Relaxed structures: I4/mcm Mo2B(101) on R-3m PdCoO2(0001)

4 cells of Mo2B(101) on 12 of PdCoO2(0001), with [010] along [1-210]; the film is strained by +1.8% and +0.3% in the plane and −0.7% along its normal. The learned potential PET-MAD placed the film on the substrate, for up to three pairs of terminations. DFT then relaxed up to 6 Å on each side of the interface, with the rest of the substrate held and the rest of the film rigid, and the same atoms of each slab alone.

The interface (28 B, 24 Co, 56 Mo, 48 O and 24 Pd atoms), relaxed in r2SCAN+rVV10:
180
Lattice="-5.634 0 0 0 -14.6377 0 0 0 35.84" pbc="T T F"
O -4.224 -13.817 6.546
O -1.407 -13.817 6.546
O -5.633 -11.377 6.546
O -2.816 -11.377 6.546
O -4.225 -8.938 6.546
O -1.407 -8.938 6.546
O -5.633 -6.498 6.546
O -2.816 -6.498 6.546
O -4.225 -4.059 6.546
O -1.407 -4.059 6.546
O -5.633 -1.619 6.546
O -2.816 -1.619 6.546
Co -2.817 -13.004 7.413
Co 0 -13.004 7.413
Co -4.226 -10.564 7.413
Co -1.409 -10.564 7.413
Co -2.817 -8.125 7.413
Co 0 -8.125 7.413
Co -4.226 -5.685 7.413
Co -1.409 -5.685 7.413
Co -2.817 -3.245 7.413
Co 0 -3.245 7.413
Co -4.226 -0.806 7.413
Co -1.409 -0.806 7.413
O -5.633 -14.63 8.399
O -2.816 -14.63 8.399
O -4.224 -12.191 8.399
O -1.407 -12.191 8.399
O -5.633 -9.751 8.399
O -2.816 -9.751 8.399
O -4.224 -7.312 8.399
O -1.407 -7.312 8.399
O -5.633 -4.872 8.399
O -2.816 -4.872 8.399
O -4.224 -2.432 8.399
O -1.407 -2.432 8.399
Pd -5.631 -14.635 10.363
Pd -2.814 -14.635 10.363
Pd -4.223 -12.195 10.363
Pd -1.406 -12.195 10.363
Pd -5.631 -9.756 10.363
Pd -2.814 -9.756 10.363
Pd -4.223 -7.316 10.363
Pd -1.406 -7.316 10.363
Pd -5.631 -4.877 10.363
Pd -2.814 -4.877 10.363
Pd -4.223 -2.437 10.363
Pd -1.406 -2.437 10.363
O -5.623 -14.632 12.348
O -2.798 -14.633 12.349
O -4.2 -12.183 12.358
O -1.387 -12.19 12.355
O -5.614 -9.757 12.354
O -2.807 -9.76 12.354
O -4.231 -7.311 12.35
O -1.413 -7.305 12.351
O -2.827 -4.862 12.365
O -0.012 -4.862 12.364
O -4.227 -2.44 12.359
O -1.41 -2.445 12.363
Co -4.205 -13.814 13.296
Co -1.394 -13.819 13.315
Co -5.604 -11.379 13.319
Co -2.798 -11.376 13.328
Co -4.215 -8.947 13.314
Co -1.393 -8.939 13.292
Co -2.828 -6.493 13.31
Co -0.004 -6.491 13.312
Co -4.228 -4.053 13.34
Co -1.43 -4.051 13.342
Co -2.812 -1.636 13.316
Co -0.002 -1.623 13.306
O -1.38 -10.57 14.249
O -2.808 -8.124 14.244
O -4.214 -0.796 14.215
O -5.611 -13.008 14.26
O -2.786 -13.002 14.294
O -4.188 -10.564 14.324
O -5.615 -8.114 14.25
O -4.241 -5.687 14.276
O -1.436 -5.684 14.298
O -2.827 -3.24 14.312
O -0.019 -3.241 14.302
O -1.419 -0.804 14.284
Pd -4.616 -0.792 16.221
Pd -1.212 -10.474 16.326
Pd -2.491 -8.208 16.289
Pd -5.421 -8.146 16.348
Pd -5.317 -12.921 16.357
Pd -2.541 -12.937 16.427
Pd -1.763 -5.745 16.38
Pd -4.567 -5.594 16.393
Pd -0.105 -3.141 16.413
Pd -1.67 -0.753 16.404
Pd -4.076 -10.54 16.641
Pd -2.982 -3.226 17.048
Mo -0.86 -11.895 18.333
Mo -3.79 -8.17 18.329
Mo -3.585 -0.862 18.332
Mo -0.742 -4.626 18.367
B -1.821 -14.01 18.482
B -1.82 -6.771 18.468
B -4.613 -3.01 18.567
Mo -3.742 -12.568 18.716
B -4.665 -10.297 18.69
Mo -0.927 -8.946 18.681
Mo -3.593 -5.32 18.741
Mo -0.818 -1.634 18.714
Mo -5.562 -14.084 19.937
Mo -2.692 -3.084 19.943
Mo -2.786 -10.404 19.991
Mo -5.59 -6.748 19.96
B -1.871 -12.641 20.236
B -4.71 -9.019 20.213
B -4.622 -1.696 20.191
B -1.82 -5.282 20.315
Mo -0.024 -11.115 20.599
Mo -2.804 -7.465 20.582
Mo -5.558 -3.795 20.591
Mo -2.783 -0.125 20.589
Mo -3.682 -12.509 21.732
Mo -0.867 -8.848 21.742
Mo -3.662 -5.203 21.741
Mo -0.841 -1.545 21.728
B -1.814 -3.71 22.041
B -1.846 -10.985 22.094
B -4.644 -7.332 22.071
B -4.644 -0.016 22.064
Mo -0.867 -13.201 22.329
Mo -3.699 -9.524 22.329
Mo -0.856 -5.891 22.347
Mo -3.672 -2.216 22.32
Mo -2.777 -14.634 23.539
Mo -5.594 -10.975 23.539
Mo -2.777 -7.315 23.539
Mo -5.594 -3.656 23.539
B -4.634 -13.143 23.831
B -1.817 -9.484 23.831
B -4.634 -5.824 23.831
B -1.817 -2.165 23.831
Mo -2.775 -11.657 24.117
Mo -5.592 -7.997 24.117
Mo -2.775 -4.338 24.117
Mo -5.592 -0.678 24.117
Mo -0.885 -13.102 25.326
Mo -3.702 -9.443 25.326
Mo -0.885 -5.784 25.326
Mo -3.702 -2.124 25.326
B -4.645 -11.69 25.535
B -1.828 -8.03 25.535
B -4.645 -4.371 25.535
B -1.828 -0.711 25.535
Mo -3.662 -13.805 25.922
Mo -0.845 -10.145 25.922
Mo -3.662 -6.486 25.922
Mo -0.845 -2.826 25.922
Mo -2.833 -11.494 27.074
Mo -0.017 -7.835 27.074
Mo -2.833 -4.175 27.074
Mo -0.017 -0.516 27.074
B -1.851 -13.575 27.494
B -4.668 -9.915 27.494
B -1.851 -6.256 27.494
B -4.668 -2.597 27.494
Mo -5.536 -12.221 27.714
Mo -2.719 -8.562 27.714
Mo -5.536 -4.902 27.714
Mo -2.719 -1.243 27.714
Mo -3.716 -13.715 28.86
Mo -0.899 -10.056 28.86
Mo -3.716 -6.396 28.86
Mo -0.899 -2.737 28.86
B -1.852 -12.35 29.007
B -4.669 -8.69 29.007
B -1.852 -5.031 29.007
B -4.669 -1.372 29.007
Mo -0.735 -14.402 29.302
Mo -3.552 -10.743 29.302
Mo -0.735 -7.083 29.302
Mo -3.552 -3.424 29.302

The strained slab of I4/mcm Mo2B(101) alone (28 B and 56 Mo atoms), relaxed in r2SCAN+rVV10:
84
Lattice="-5.634 0 0 0 -14.6377 0 0 0 24" pbc="T T F"
Mo -0.764 -11.809 6.528
Mo -3.581 -8.15 6.528
Mo -0.764 -4.491 6.528
Mo -3.581 -0.831 6.528
B -1.836 -13.884 6.805
B -4.653 -10.225 6.805
B -1.836 -6.565 6.805
B -4.653 -2.906 6.805
Mo -3.68 -12.515 6.998
Mo -0.863 -8.855 6.997
Mo -3.68 -5.196 6.998
Mo -0.863 -1.537 6.997
Mo -5.53 -14.022 8.097
Mo -2.713 -10.363 8.097
Mo -5.53 -6.703 8.097
Mo -2.713 -3.044 8.097
B -1.823 -12.652 8.357
B -4.64 -8.992 8.357
B -1.823 -5.333 8.357
B -4.64 -1.674 8.357
Mo -5.624 -11.077 8.75
Mo -2.807 -7.417 8.75
Mo -5.624 -3.758 8.75
Mo -2.807 -0.099 8.75
Mo -3.644 -12.466 9.911
Mo -0.827 -8.806 9.911
Mo -3.644 -5.147 9.911
Mo -0.827 -1.488 9.911
B -4.632 -14.586 10.267
B -1.815 -10.927 10.267
B -4.632 -7.268 10.266
B -1.815 -3.608 10.266
Mo -0.863 -13.153 10.495
Mo -3.68 -9.494 10.495
Mo -0.863 -5.835 10.495
Mo -3.68 -2.175 10.495
Mo -2.763 -14.596 11.713
Mo -5.58 -10.937 11.713
Mo -2.763 -7.277 11.713
Mo -5.58 -3.618 11.713
B -4.62 -13.105 12.005
B -1.803 -9.446 12.005
B -4.62 -5.787 12.005
B -1.803 -2.127 12.005
Mo -2.761 -11.619 12.291
Mo -5.578 -7.959 12.291
Mo -2.761 -4.3 12.291
Mo -5.578 -0.641 12.291
Mo -0.872 -13.065 13.499
Mo -3.688 -9.405 13.499
Mo -0.872 -5.746 13.499
Mo -3.688 -2.087 13.499
B -4.632 -11.652 13.709
B -1.815 -7.992 13.709
B -4.632 -4.333 13.709
B -1.815 -0.674 13.709
Mo -3.648 -13.767 14.095
Mo -0.831 -10.107 14.095
Mo -3.648 -6.448 14.095
Mo -0.831 -2.789 14.095
Mo -2.82 -11.456 15.248
Mo -0.003 -7.797 15.248
Mo -2.82 -4.138 15.248
Mo -0.003 -0.478 15.248
B -1.837 -13.537 15.667
B -4.654 -9.878 15.667
B -1.837 -6.218 15.667
B -4.654 -2.559 15.667
Mo -5.522 -12.183 15.887
Mo -2.705 -8.524 15.887
Mo -5.522 -4.865 15.887
Mo -2.705 -1.205 15.887
Mo -3.703 -13.678 17.033
Mo -0.885 -10.018 17.033
Mo -3.703 -6.359 17.033
Mo -0.885 -2.699 17.033
B -1.838 -12.312 17.181
B -4.655 -8.653 17.181
B -1.838 -4.993 17.181
B -4.655 -1.334 17.181
Mo -0.722 -14.364 17.475
Mo -3.539 -10.705 17.475
Mo -0.722 -7.046 17.475
Mo -3.539 -3.386 17.475

The interface (28 B, 24 Co, 56 Mo, 48 O and 24 Pd atoms), relaxed in r2SCAN+rVV10:
180
Lattice="-5.634 0 0 0 -14.6377 0 0 0 35.84" pbc="T T F"
Pd -5.624 -14.624 6.614
Pd -2.807 -14.624 6.614
Pd -4.216 -12.184 6.614
Pd -1.399 -12.184 6.614
Pd -5.624 -9.745 6.614
Pd -2.807 -9.745 6.614
Pd -4.216 -7.305 6.614
Pd -1.399 -7.305 6.614
Pd -5.624 -4.865 6.614
Pd -2.807 -4.865 6.614
Pd -4.216 -2.426 6.614
Pd -1.399 -2.426 6.614
O -2.819 -14.635 8.679
O -0.002 -14.635 8.679
O -4.228 -12.196 8.679
O -1.411 -12.196 8.679
O -2.819 -9.756 8.679
O -0.002 -9.756 8.679
O -4.228 -7.316 8.679
O -1.411 -7.316 8.679
O -2.819 -4.877 8.679
O -0.002 -4.877 8.679
O -4.228 -2.437 8.679
O -1.411 -2.437 8.679
Co -4.229 -13.822 9.618
Co -1.411 -13.822 9.618
Co -2.82 -11.383 9.618
Co -0.003 -11.383 9.618
Co -4.229 -8.943 9.618
Co -1.411 -8.943 9.618
Co -2.82 -6.503 9.618
Co -0.003 -6.503 9.618
Co -4.229 -4.064 9.618
Co -1.411 -4.064 9.618
Co -2.82 -1.624 9.618
Co -0.003 -1.624 9.618
O -2.82 -13.009 10.573
O -0.003 -13.009 10.573
O -4.228 -10.57 10.573
O -1.411 -10.57 10.573
O -2.82 -8.13 10.573
O -0.003 -8.13 10.573
O -4.228 -5.69 10.573
O -1.411 -5.69 10.573
O -2.82 -3.251 10.573
O -0.003 -3.251 10.573
O -4.228 -0.811 10.573
O -1.411 -0.811 10.573
Pd -2.816 -3.274 12.548
Pd -1.416 -0.809 12.55
Pd -2.839 -13.012 12.575
Pd -0.032 -13.021 12.576
Pd -4.24 -10.575 12.562
Pd -1.43 -10.588 12.566
Pd -2.814 -8.14 12.57
Pd -0.001 -8.136 12.566
Pd -4.207 -5.707 12.573
Pd -1.385 -5.707 12.575
Pd -5.614 -3.284 12.552
Pd -4.237 -0.82 12.557
O -5.588 -3.313 14.534
O -2.816 -3.294 14.528
O -4.249 -0.83 14.547
O -1.424 -0.805 14.533
O -2.856 -13.02 14.59
O -0.068 -13.032 14.594
O -4.246 -10.575 14.56
O -1.452 -10.609 14.571
O -5.628 -8.138 14.572
O -2.809 -8.149 14.577
O -4.188 -5.714 14.59
O -1.355 -5.717 14.591
Co -1.405 -2.459 15.409
Co -4.278 -12.199 15.52
Co -2.839 -9.777 15.53
Co -0.028 -9.778 15.482
Co -4.221 -7.332 15.523
Co -1.387 -7.345 15.539
Co -2.769 -4.881 15.526
Co -4.198 -2.471 15.489
Co -2.836 -0.044 15.501
Co -0.035 -0.032 15.518
Co -1.466 -12.218 15.571
Co -5.585 -4.893 15.554
O -2.781 -1.681 16.442
O -0.041 -1.729 16.448
O -4.251 -13.833 16.476
O -0.059 -11.353 16.502
O -1.4 -9.035 16.542
O -2.799 -6.53 16.488
O -1.32 -3.999 16.463
O -1.44 -13.909 16.637
O -2.932 -11.361 16.559
O -4.258 -8.959 16.606
O -5.628 -6.549 16.6
O -4.124 -4.044 16.582
B -4.324 -8.747 18.075
Mo -0.732 -10.281 18.178
Mo -0.699 -2.758 18.153
Mo -3.396 -13.996 18.273
Mo -3.453 -6.535 18.365
Mo -0.454 -7.133 18.649
Mo -0.725 -14.514 18.714
Mo -3.386 -10.993 18.681
Mo -3.565 -3.565 18.653
B -1.677 -4.837 18.781
B -4.522 -1.23 18.819
B -1.579 -12.221 18.872
Mo -2.635 -8.625 19.811
Mo -5.305 -12.369 19.947
Mo -5.378 -4.966 19.922
Mo -2.532 -1.398 19.957
B -4.471 -14.625 20.188
B -1.631 -10.892 20.224
B -1.69 -3.612 20.16
Mo -5.412 -9.35 20.359
B -4.494 -7.128 20.374
Mo -2.633 -13.061 20.619
Mo -2.595 -5.721 20.608
Mo -5.46 -2.099 20.609
Mo -0.654 -14.441 21.733
Mo -3.505 -10.757 21.727
Mo -0.704 -7.181 21.748
Mo -3.498 -3.483 21.751
B -1.612 -9.333 21.925
B -4.481 -5.708 22
B -4.459 -12.874 22.129
B -1.659 -1.925 22.103
Mo -0.695 -11.457 22.305
Mo -3.486 -7.876 22.321
Mo -0.693 -4.171 22.32
Mo -3.525 -0.491 22.326
Mo -2.6 -12.921 23.525
Mo -5.417 -9.262 23.525
Mo -2.6 -5.603 23.525
Mo -5.417 -1.943 23.525
B -4.457 -11.431 23.817
B -1.64 -7.771 23.817
B -4.457 -4.112 23.817
B -1.64 -0.453 23.817
Mo -5.415 -13.604 24.103
Mo -2.598 -9.944 24.103
Mo -5.415 -6.285 24.103
Mo -2.598 -2.625 24.103
Mo -0.708 -11.39 25.311
Mo -3.525 -7.731 25.311
Mo -0.708 -4.071 25.311
Mo -3.525 -0.412 25.311
B -1.651 -13.637 25.521
B -4.468 -9.977 25.521
B -1.651 -6.318 25.521
B -4.468 -2.658 25.521
Mo -3.485 -12.092 25.908
Mo -0.668 -8.433 25.908
Mo -3.485 -4.773 25.908
Mo -0.668 -1.114 25.908
Mo -5.474 -13.441 27.06
Mo -2.657 -9.782 27.06
Mo -5.474 -6.122 27.06
Mo -2.657 -2.463 27.06
B -1.674 -11.862 27.48
B -4.491 -8.203 27.48
B -1.674 -4.544 27.48
B -4.491 -0.884 27.48
Mo -2.542 -14.168 27.7
Mo -5.359 -10.509 27.7
Mo -2.542 -6.849 27.7
Mo -5.359 -3.19 27.7
Mo -3.539 -12.003 28.846
Mo -0.722 -8.343 28.846
Mo -3.539 -4.684 28.846
Mo -0.722 -1.024 28.846
B -4.492 -14.297 28.993
B -1.675 -10.637 28.993
B -4.492 -6.978 28.993
B -1.675 -3.319 28.993
Mo -0.558 -12.69 29.288
Mo -3.375 -9.03 29.288
Mo -0.558 -5.371 29.288
Mo -3.375 -1.712 29.288
